Relaxed structures: Fm-3m NaI(100) on Fm-3m KCl(100)

1 cell of NaI(100) on 1 of KCl(100), with [01-1] along [011]; the film is strained by −2.2% and −2.2% in the plane and +1.2% along its normal. The learned potential PET-MAD placed the film on the substrate, for up to three pairs of terminations. DFT then relaxed up to 6 Å on each side of the interface, with the rest of the substrate held and the rest of the film rigid, and the same atoms of each slab alone.

The slab of Fm-3m KCl(100) alone (6 Cl and 6 K atoms), relaxed in r2SCAN+rVV10:
12
Lattice="4.4126 0 0 0 4.4126 0 0 0 28.8" pbc="T T F"
Cl 4.41 0.002 6.604
K 2.205 2.208 6.63
K 0.007 0.005 9.722
Cl 2.209 2.209 9.722
Cl 0 0 12.846
K 2.206 2.206 12.846
K 0 0 15.966
Cl 2.206 2.206 15.966
Cl 4.41 0.014 19.089
K 2.206 2.22 19.098
K 4.408 0.011 22.178
Cl 2.201 2.217 22.196
